Relaxed structures: Im-3m Nb(100) on I4/mmm WSi2(001)

1 cell of Nb(100) on 1 of WSi2(001), with [010] along [100]; the film is strained by −2.8% and −2.8% in the plane and +3.4% along its normal. The learned potential PET-MAD placed the film on the substrate, for up to three pairs of terminations. DFT then relaxed up to 6 Å on each side of the interface, with the rest of the substrate held and the rest of the film rigid, and the same atoms of each slab alone.

The interface (Nb7Si6W3), relaxed in r2SCAN+rVV10:
16
Lattice="3.2036 0 0 0 3.2036 0 0 0 35.84" pbc="T T F"
Si 1.607 1.6 7.045
W 0.003 3.203 8.322
Si 1.605 1.6 9.572
Si 0.001 3.203 10.877
W 1.602 1.602 12.167
Si 0 0 13.455
Si 1.602 1.601 14.791
W 0 3.203 16.08
Si 1.604 1.604 17.439
Nb 0.005 0.005 18.918
Nb 1.61 1.609 20.532
Nb 0.013 0.009 22.196
Nb 1.62 1.613 23.909
Nb 0.018 0.011 25.612
Nb 1.619 1.612 27.3
Nb 0.015 0.007 28.863

The strained slab of Im-3m Nb(100) alone (Nb7), relaxed in r2SCAN+rVV10:
7
Lattice="3.2036 0 0 0 3.2036 0 0 0 23.04" pbc="T T F"
Nb 0.016 0.006 6.497
Nb 1.617 1.609 8.095
Nb 0.015 0.008 9.757
Nb 1.618 1.61 11.517
Nb 0.015 0.008 13.22
Nb 1.617 1.609 14.908
Nb 0.013 0.004 16.471
